Relaxed surfaces of BaMg30B42 (P31m)

Miller indices refer to the conventional cell with roughly a = 5.3 Å, c = 36.1 Å. A slab's termination, or an adsorbate's site, needn't be the most stable one. Unless it was free, the lattice is the bulk crystal's, which may come from another functional.

A (10-10) slab with B28Mg32 beyond the crystal's formula (B112Ba2Mg92), relaxed in r2SCAN:
206
Lattice="5.3304 0 0 0 36.1486 0 0 0 29.6489" pbc="T T F"
Mg 1.92 6.046 7.78
Mg 0.011 8.421 7.922
Mg 0.004 11.877 8.139
Mg 0.005 15.333 8.172
Mg 0.007 18.851 8.165
Mg 0.009 25.846 8.154
Mg 2.674 32.337 9.077
Mg 2.677 8.651 9.188
Mg 4.527 5.706 9.26
Mg 2.674 29.278 9.321
Mg 2.518 3.361 9.37
Mg 2.671 11.872 9.402
Mg 2.67 15.335 9.433
Mg 2.672 18.851 9.424
Mg 2.673 22.352 9.371
Mg 2.674 25.845 9.42
B 0.833 10.119 9.514
B 4.516 10.097 9.507
B 0.827 13.584 9.583
B 4.513 13.582 9.578
B 0.823 17.077 9.585
B 4.519 17.079 9.586
B 0.807 20.534 9.612
B 4.538 20.533 9.612
B 0.807 24.14 9.61
B 4.541 24.141 9.609
B 0.806 27.544 9.607
B 4.542 27.544 9.607
B 0.799 31.12 9.583
B 4.55 31.122 9.583
Mg 5.225 3.047 10.909
Mg 1.817 5.93 10.864
Mg 5.329 8.384 10.942
B 1.817 10.088 10.956
B 3.532 10.093 10.96
Mg 0.005 11.825 11.045
B 1.817 13.574 10.995
B 3.526 13.573 10.996
B 1.821 17.077 10.994
B 3.521 17.076 10.994
B 1.814 20.596 10.982
B 3.531 20.598 10.982
Mg 0.008 22.343 10.961
B 1.815 24.085 10.982
B 3.533 24.084 10.982
B 1.817 27.616 10.982
B 3.532 27.617 10.982
Mg 0.009 29.336 10.966
B 1.806 31.095 10.97
B 3.544 31.096 10.969
Mg 0.012 32.898 10.964
Mg 0.006 15.329 11.07
Mg 0.007 18.821 11.087
Mg 0.009 25.853 11.102
Ba 2.503 0.066 12.369
Mg 4.476 5.77 12.44
Mg 2.556 3.451 12.453
Mg 2.671 8.403 12.478
B 0.881 10.055 12.509
B 4.463 10.054 12.509
Mg 2.672 11.827 12.536
B 0.876 13.557 12.535
B 4.467 13.56 12.534
B 0.877 17.08 12.54
B 4.465 17.08 12.54
Mg 2.672 18.844 12.55
B 0.88 20.601 12.536
B 4.465 20.601 12.536
Mg 2.673 22.349 12.537
B 0.884 24.094 12.539
B 4.464 24.094 12.539
Mg 2.674 25.864 12.548
B 0.884 27.624 12.538
B 4.464 27.624 12.538
Mg 2.675 29.357 12.535
B 0.878 31.122 12.516
B 4.472 31.123 12.517
Mg 2.677 32.725 12.472
Mg 2.671 15.323 12.551
Mg 0.004 8.395 14.044
B 1.797 10.035 14.045
B 3.548 10.044 14.046
Mg 0.009 32.879 14.045
Mg 5.222 2.956 14.052
Mg 1.733 5.789 14.087
Mg 0.006 11.817 14.068
B 1.795 13.556 14.057
B 3.548 13.555 14.057
Mg 0.006 15.32 14.074
B 1.795 17.083 14.055
B 3.547 17.083 14.055
Mg 0.007 18.848 14.072
B 1.788 20.606 14.052
B 3.557 20.606 14.052
Mg 0.008 22.352 14.06
B 1.788 24.104 14.051
B 3.559 24.104 14.051
Mg 0.009 25.869 14.071
B 1.789 27.635 14.051
B 3.56 27.636 14.051
Mg 0.009 29.374 14.058
B 1.792 31.145 14.06
B 3.558 31.144 14.06
Mg 2.557 2.956 15.597
Mg 4.398 5.789 15.562
Mg 2.669 8.395 15.605
B 0.883 10.044 15.603
B 4.462 10.035 15.604
Mg 2.672 11.817 15.581
B 0.883 13.555 15.591
B 4.461 13.556 15.592
Mg 2.672 15.32 15.575
B 0.881 17.083 15.594
B 4.46 17.083 15.594
Mg 2.672 18.848 15.577
B 0.892 20.606 15.597
B 4.453 20.606 15.597
Mg 2.673 22.352 15.588
B 0.894 24.104 15.598
B 4.454 24.104 15.598
Mg 2.674 25.869 15.578
B 0.894 27.636 15.598
B 4.454 27.635 15.598
Mg 2.674 29.374 15.591
B 0.893 31.144 15.589
B 4.457 31.145 15.589
Mg 2.674 32.879 15.604
B 1.797 10.054 17.14
B 3.546 10.055 17.14
Mg 0.007 11.827 17.113
B 1.802 13.56 17.115
B 3.541 13.557 17.114
Mg 0.006 15.323 17.098
B 1.799 17.08 17.109
B 3.542 17.08 17.109
Mg 0.007 18.844 17.099
B 1.799 20.601 17.113
B 3.546 20.601 17.113
Mg 0.008 22.349 17.112
B 1.799 24.094 17.11
B 3.549 24.094 17.109
Mg 0.009 25.864 17.101
B 1.799 27.624 17.111
B 3.55 27.624 17.111
Mg 0.01 29.357 17.114
B 1.807 31.123 17.132
B 3.543 31.122 17.133
Mg 5.221 3.451 17.195
Mg 1.811 5.77 17.209
Mg 0.006 8.403 17.171
Mg 0.011 32.725 17.177
Ba 5.169 0.066 17.279
Mg 2.674 25.853 18.547
Mg 2.67 11.825 18.604
Mg 2.671 15.329 18.579
Mg 2.672 18.821 18.562
Mg 2.559 3.047 18.74
Mg 2.664 8.384 18.707
B 0.867 10.093 18.689
B 4.482 10.088 18.693
B 0.861 13.573 18.653
B 4.482 13.574 18.654
B 0.856 17.076 18.655
B 4.486 17.077 18.655
B 0.866 20.598 18.667
B 4.479 20.596 18.667
Mg 2.673 22.343 18.688
B 0.867 24.084 18.667
B 4.48 24.085 18.667
B 0.867 27.617 18.667
B 4.482 27.616 18.667
Mg 2.674 29.336 18.683
B 0.879 31.096 18.679
B 4.471 31.095 18.679
Mg 2.677 32.898 18.684
Mg 4.482 5.93 18.785
B 1.873 20.533 20.037
B 3.472 20.534 20.037
B 1.875 24.141 20.04
B 3.472 24.14 20.039
B 1.877 27.544 20.042
B 3.472 27.544 20.042
B 1.85 10.097 20.142
B 3.498 10.119 20.135
B 1.848 13.582 20.07
B 3.492 13.584 20.066
B 1.854 17.079 20.063
B 3.488 17.077 20.064
B 1.885 31.122 20.065
B 3.465 31.12 20.066
Mg 0.006 11.872 20.247
Mg 0.005 15.335 20.216
Mg 0.007 18.851 20.225
Mg 0.009 25.845 20.229
Mg 5.183 3.361 20.279
Mg 0.008 22.352 20.278
Mg 0.009 29.278 20.328
Mg 1.862 5.706 20.389
Mg 0.012 8.651 20.461
Mg 0.009 32.337 20.572
Mg 2.669 11.877 21.51
Mg 2.67 15.333 21.477
Mg 2.672 18.851 21.483
Mg 2.674 25.846 21.495
Mg 2.676 8.421 21.727
Mg 4.585 6.046 21.869

A (10-10) slab with B28Mg30 beyond the crystal's formula (B112Ba2Mg90), relaxed in r2SCAN:
204
Lattice="5.3304 0 0 0 36.1486 0 0 0 29.6489" pbc="T T F"
Mg 1.932 6.053 7.775
Mg 0.015 8.427 7.916
Mg 0.007 11.874 8.136
Mg 0.005 22.337 8.146
Mg 0.006 15.352 8.16
Mg 2.668 32.342 9.08
Mg 2.681 8.657 9.181
Mg 4.539 5.71 9.256
Mg 2.67 29.257 9.3
Mg 2.535 3.365 9.367
Mg 2.674 11.873 9.396
Mg 2.671 15.351 9.421
Mg 2.671 18.841 9.367
Mg 2.67 22.339 9.413
Mg 2.671 25.863 9.359
B 0.836 10.119 9.514
B 4.519 10.096 9.507
B 0.826 13.579 9.582
B 4.518 13.577 9.578
B 0.806 17.029 9.61
B 4.537 17.03 9.61
B 0.804 20.638 9.607
B 4.537 20.637 9.606
B 0.802 24.027 9.613
B 4.538 24.028 9.613
B 0.791 27.586 9.606
B 4.549 27.585 9.605
B 0.791 31.135 9.59
B 4.546 31.136 9.59
Mg 5.243 3.052 10.907
Mg 1.828 5.932 10.861
Mg 0.002 8.384 10.941
B 1.82 10.087 10.956
B 3.536 10.093 10.96
Mg 0.007 11.824 11.044
B 1.82 13.573 10.993
B 3.526 13.571 10.994
B 1.813 17.089 10.983
B 3.53 17.088 10.983
Mg 0.006 18.836 10.959
B 1.812 20.575 10.979
B 3.529 20.576 10.98
B 1.814 24.108 10.979
B 3.527 24.108 10.979
Mg 0.005 25.833 10.984
B 1.798 27.602 10.963
B 3.543 27.603 10.963
Mg 0.004 29.35 10.984
B 1.803 31.1 10.971
B 3.535 31.099 10.97
Mg 0.005 32.907 10.978
Mg 0.007 15.314 11.086
Mg 0.005 22.337 11.106
Ba 2.537 0.068 12.368
Mg 4.486 5.772 12.438
Mg 2.574 3.453 12.453
Mg 2.675 8.403 12.479
B 0.884 10.056 12.508
B 4.466 10.055 12.508
Mg 2.675 11.828 12.536
B 0.88 13.555 12.535
B 4.467 13.558 12.535
B 0.878 17.087 12.534
B 4.464 17.087 12.535
Mg 2.671 18.837 12.537
B 0.882 20.582 12.539
B 4.46 20.582 12.539
Mg 2.67 22.346 12.546
B 0.88 24.11 12.542
B 4.461 24.11 12.542
Mg 2.67 25.865 12.531
B 0.883 27.612 12.536
B 4.458 27.611 12.536
Mg 2.67 29.348 12.528
B 0.874 31.12 12.52
B 4.465 31.119 12.521
Mg 2.671 32.724 12.479
Mg 2.672 15.33 12.55
Mg 0.008 8.396 14.044
B 1.801 10.036 14.045
B 3.55 10.046 14.046
B 1.776 27.626 14.047
B 3.565 27.626 14.047
Mg 0.003 32.874 14.046
Mg 5.243 2.956 14.052
Mg 1.742 5.789 14.087
Mg 0.009 11.819 14.068
B 1.796 13.561 14.057
B 3.551 13.56 14.057
Mg 0.007 15.33 14.073
B 1.788 17.091 14.053
B 3.555 17.09 14.053
Mg 0.006 18.838 14.06
B 1.785 20.587 14.051
B 3.556 20.588 14.051
Mg 0.005 22.349 14.074
B 1.786 24.113 14.051
B 3.555 24.112 14.051
Mg 0.005 25.872 14.06
Mg 0.004 29.364 14.059
B 1.787 31.136 14.059
B 3.553 31.135 14.059
Mg 2.578 2.956 15.597
Mg 4.407 5.789 15.562
Mg 2.673 8.396 15.605
B 0.885 10.046 15.603
B 4.466 10.036 15.604
Mg 2.674 11.819 15.581
B 0.886 13.56 15.592
B 4.462 13.561 15.592
Mg 2.672 15.33 15.576
B 0.889 17.09 15.596
B 4.453 17.091 15.596
Mg 2.671 18.838 15.589
B 0.891 20.588 15.598
B 4.45 20.587 15.598
Mg 2.671 22.349 15.575
B 0.89 24.112 15.598
B 4.451 24.113 15.598
Mg 2.671 25.872 15.589
B 0.9 27.626 15.602
B 4.441 27.626 15.602
Mg 2.67 29.364 15.59
B 0.888 31.135 15.59
B 4.452 31.136 15.59
Mg 2.668 32.874 15.603
B 1.801 10.055 17.141
B 3.549 10.056 17.141
Mg 0.009 11.828 17.113
B 1.802 13.558 17.114
B 3.545 13.555 17.113
Mg 0.007 15.33 17.098
B 1.799 17.087 17.114
B 3.543 17.087 17.114
Mg 0.006 18.837 17.112
B 1.795 20.582 17.11
B 3.547 20.582 17.11
Mg 0.005 22.346 17.102
B 1.795 24.11 17.107
B 3.545 24.11 17.107
Mg 0.005 25.865 17.118
B 1.792 27.611 17.113
B 3.548 27.612 17.113
Mg 0.005 29.348 17.121
B 1.8 31.119 17.128
B 3.539 31.12 17.129
Mg 5.239 3.453 17.196
Mg 1.821 5.772 17.211
Mg 0.01 8.403 17.169
Mg 0.005 32.724 17.17
Ba 5.203 0.068 17.281
Mg 2.67 22.337 18.543
Mg 2.672 11.824 18.604
Mg 2.672 15.314 18.563
Mg 2.578 3.052 18.741
Mg 2.668 8.384 18.708
B 0.871 10.093 18.689
B 4.485 10.087 18.692
B 0.861 13.571 18.655
B 4.485 13.573 18.656
B 0.864 17.088 18.665
B 4.478 17.089 18.666
Mg 2.671 18.836 18.69
B 0.864 20.576 18.669
B 4.478 20.575 18.67
B 0.861 24.108 18.669
B 4.479 24.108 18.67
Mg 2.67 25.833 18.665
B 0.878 27.603 18.686
B 4.463 27.602 18.686
Mg 2.669 29.35 18.665
B 0.87 31.099 18.679
B 4.468 31.1 18.678
Mg 2.67 32.907 18.671
Mg 4.493 5.932 18.788
B 1.872 17.03 20.039
B 3.471 17.029 20.039
B 1.871 20.637 20.043
B 3.47 20.638 20.042
B 1.873 24.028 20.036
B 3.467 24.027 20.036
B 1.884 27.585 20.044
B 3.456 27.586 20.043
B 1.853 10.096 20.142
B 3.501 10.119 20.135
B 1.853 13.577 20.071
B 3.492 13.579 20.067
B 1.88 31.136 20.059
B 3.457 31.135 20.059
Mg 0.006 15.351 20.228
Mg 0.005 22.339 20.236
Mg 5.201 3.365 20.282
Mg 0.009 11.873 20.253
Mg 0.006 18.841 20.282
Mg 0.006 25.863 20.29
Mg 0.005 29.257 20.348
Mg 1.873 5.71 20.392
Mg 0.015 8.657 20.468
Mg 0.002 32.342 20.569
Mg 2.672 11.874 21.513
Mg 2.671 15.352 21.489
Mg 2.67 22.337 21.503
Mg 2.68 8.427 21.732
Mg 4.597 6.053 21.873

A (10-10) slab with B48Mg38 beyond the crystal's formula (B132Ba2Mg98), relaxed in r2SCAN:
232
Lattice="5.3304 0 0 0 36.1486 0 0 0 29.6489" pbc="T T F"
Mg 0.011 32.179 7.378
Mg 0.009 8.766 7.535
Mg 0.007 11.931 7.745
Mg 1.687 5.901 7.794
Mg 0.011 25.823 7.827
Mg 0.011 29.198 7.756
Mg 0.01 15.209 7.922
Mg 0.011 22.479 7.93
B 1.886 10.151 8.003
B 3.468 10.154 7.995
B 1.888 31.149 8.049
B 3.464 31.149 8.05
B 1.886 13.71 8.08
B 3.462 13.706 8.078
B 1.889 23.983 8.097
B 3.463 23.983 8.097
B 1.892 27.563 8.071
B 3.46 27.563 8.071
Mg 0.01 18.842 8.174
Mg 4.401 5.763 9.221
Mg 2.536 3.274 9.358
Mg 2.67 8.415 9.354
B 0.874 10.112 9.391
B 4.472 10.102 9.393
Mg 2.675 11.885 9.422
Mg 2.675 18.84 9.434
B 0.883 27.593 9.43
B 4.469 27.593 9.43
Mg 2.676 29.345 9.433
B 0.873 31.151 9.432
B 4.479 31.152 9.432
B 0.877 13.599 9.458
B 4.47 13.603 9.459
Mg 2.675 15.423 9.474
Mg 2.676 22.249 9.473
B 0.88 24.084 9.47
B 4.472 24.085 9.47
Mg 2.676 25.819 9.458
Mg 2.673 32.866 9.489
B 0.809 17.102 9.59
B 4.542 17.1 9.59
B 0.81 20.582 9.587
B 4.541 20.581 9.586
Mg 5.23 3.085 10.875
Mg 1.736 5.871 10.875
Mg 0.002 8.428 10.894
B 1.8 10.073 10.952
B 3.545 10.076 10.952
Mg 0.006 11.832 10.975
B 1.798 13.567 10.999
B 3.549 13.565 10.999
Mg 0.009 15.295 11.03
B 1.822 17.068 10.999
B 3.529 17.068 10.999
B 1.821 20.606 10.997
B 3.53 20.606 10.998
Mg 0.011 22.378 11.032
B 1.803 24.107 11.01
B 3.55 24.107 11.01
Mg 0.011 25.872 11.002
B 1.799 27.612 10.999
B 3.553 27.612 10.998
Mg 0.011 29.348 10.978
B 1.796 31.104 10.969
B 3.556 31.105 10.969
Mg 0.012 32.867 10.982
Mg 0.01 18.84 11.083
Ba 2.503 0.028 12.345
Mg 2.568 3.437 12.447
Mg 4.432 5.802 12.429
Mg 2.665 8.42 12.485
B 0.892 10.064 12.49
B 4.45 10.056 12.491
Mg 2.673 11.819 12.514
B 0.906 13.541 12.52
B 4.442 13.543 12.521
Mg 2.674 15.296 12.545
B 0.878 17.069 12.532
B 4.472 17.068 12.533
Mg 2.675 18.837 12.55
B 0.877 20.602 12.532
B 4.474 20.603 12.532
Mg 2.676 22.373 12.547
B 0.906 24.126 12.524
B 4.447 24.126 12.525
Mg 2.676 25.877 12.528
B 0.915 27.631 12.511
B 4.437 27.631 12.511
Mg 2.677 29.359 12.513
B 0.889 31.117 12.506
B 4.465 31.116 12.506
Mg 2.679 32.707 12.495
Mg 5.23 2.994 14.032
Mg 0 8.42 14.039
B 1.783 10.046 14.049
B 3.559 10.052 14.049
Mg 1.709 5.796 14.085
Mg 0.007 11.812 14.056
B 1.771 13.544 14.06
B 3.577 13.542 14.06
Mg 0.009 15.299 14.065
B 1.798 17.069 14.055
B 3.551 17.07 14.055
Mg 0.01 18.836 14.073
B 1.798 20.602 14.056
B 3.553 20.602 14.056
Mg 0.011 22.369 14.064
B 1.777 24.124 14.063
B 3.576 24.124 14.063
Mg 0.011 25.882 14.061
B 1.772 27.638 14.06
B 3.581 27.638 14.06
Mg 0.011 29.37 14.056
B 1.783 31.142 14.061
B 3.571 31.141 14.061
Mg 0.011 32.867 14.056
Mg 2.564 2.994 15.617
Mg 4.374 5.796 15.564
Mg 2.666 8.42 15.61
B 4.448 10.046 15.6
B 0.894 10.052 15.6
Mg 2.673 11.812 15.593
B 0.912 13.542 15.589
B 4.436 13.544 15.589
Mg 2.674 15.299 15.584
B 0.886 17.07 15.594
B 4.463 17.069 15.594
Mg 2.675 18.836 15.576
B 0.888 20.602 15.593
B 4.463 20.602 15.593
Mg 2.676 22.369 15.585
B 0.911 24.124 15.586
B 4.442 24.124 15.586
Mg 2.676 25.882 15.588
B 0.915 27.638 15.589
B 4.437 27.638 15.589
Mg 2.676 29.37 15.593
B 0.905 31.141 15.588
B 4.448 31.142 15.588
Mg 2.676 32.867 15.593
Mg 0.008 11.819 17.134
B 1.777 13.543 17.128
B 3.571 13.541 17.129
Mg 0.009 15.296 17.104
B 1.807 17.068 17.116
B 3.543 17.069 17.117
Mg 0.01 18.837 17.099
B 1.809 20.603 17.117
B 3.542 20.602 17.117
Mg 0.011 22.373 17.102
B 1.781 24.126 17.124
B 3.571 24.126 17.124
Mg 0.011 25.877 17.121
B 1.772 27.631 17.138
B 3.581 27.631 17.138
Mg 0.012 29.359 17.136
B 1.8 31.116 17.143
B 3.554 31.117 17.143
Mg 5.233 3.437 17.202
Mg 1.767 5.802 17.219
Mg 0 8.42 17.164
B 1.785 10.056 17.158
B 3.557 10.064 17.159
Mg 0.014 32.707 17.154
Ba 5.169 0.028 17.303
B 0.884 13.565 18.65
B 4.463 13.567 18.65
Mg 2.675 15.295 18.618
B 4.487 17.068 18.65
Mg 2.675 18.84 18.566
Mg 2.676 22.378 18.617
B 0.884 24.107 18.639
B 4.468 24.107 18.639
Mg 2.676 25.872 18.647
B 0.88 10.076 18.697
B 4.466 10.073 18.697
Mg 2.671 11.832 18.674
B 0.863 17.068 18.65
B 0.865 20.606 18.651
B 4.487 20.606 18.652
B 0.888 27.612 18.65
B 4.464 27.612 18.65
Mg 2.676 29.348 18.671
B 0.891 31.105 18.68
B 4.461 31.104 18.68
Mg 2.677 32.867 18.667
Mg 2.565 3.085 18.773
Mg 4.402 5.871 18.774
Mg 2.667 8.428 18.755
B 1.877 17.1 20.059
B 3.474 17.102 20.059
B 1.876 20.581 20.063
B 3.475 20.582 20.062
Mg 0.01 11.885 20.226
B 1.805 13.603 20.19
B 3.542 13.599 20.191
Mg 0.01 15.423 20.175
Mg 0.01 18.84 20.215
Mg 0.011 22.249 20.176
B 1.807 24.085 20.179
B 3.545 24.084 20.179
Mg 0.011 25.819 20.191
B 1.804 27.593 20.219
B 3.549 27.593 20.219
Mg 0.011 29.345 20.216
B 1.814 31.152 20.217
B 3.538 31.151 20.217
Mg 0.008 32.866 20.16
Mg 5.201 3.274 20.291
Mg 0.005 8.415 20.294
B 1.807 10.102 20.256
B 3.54 10.112 20.258
Mg 1.736 5.763 20.427
Mg 2.675 18.842 21.475
B 4.551 10.151 21.645
B 0.796 13.706 21.571
B 4.551 13.71 21.569
B 0.798 23.983 21.552
B 4.554 23.983 21.552
B 0.795 27.563 21.578
B 4.557 27.563 21.578
B 0.799 31.149 21.599
B 4.553 31.149 21.599
B 0.803 10.154 21.654
Mg 2.675 15.209 21.727
Mg 2.676 22.479 21.719
Mg 2.676 25.823 21.822
Mg 4.352 5.901 21.855
Mg 2.673 11.931 21.904
Mg 2.676 29.198 21.893
Mg 2.674 8.766 22.114
Mg 2.676 32.179 22.271
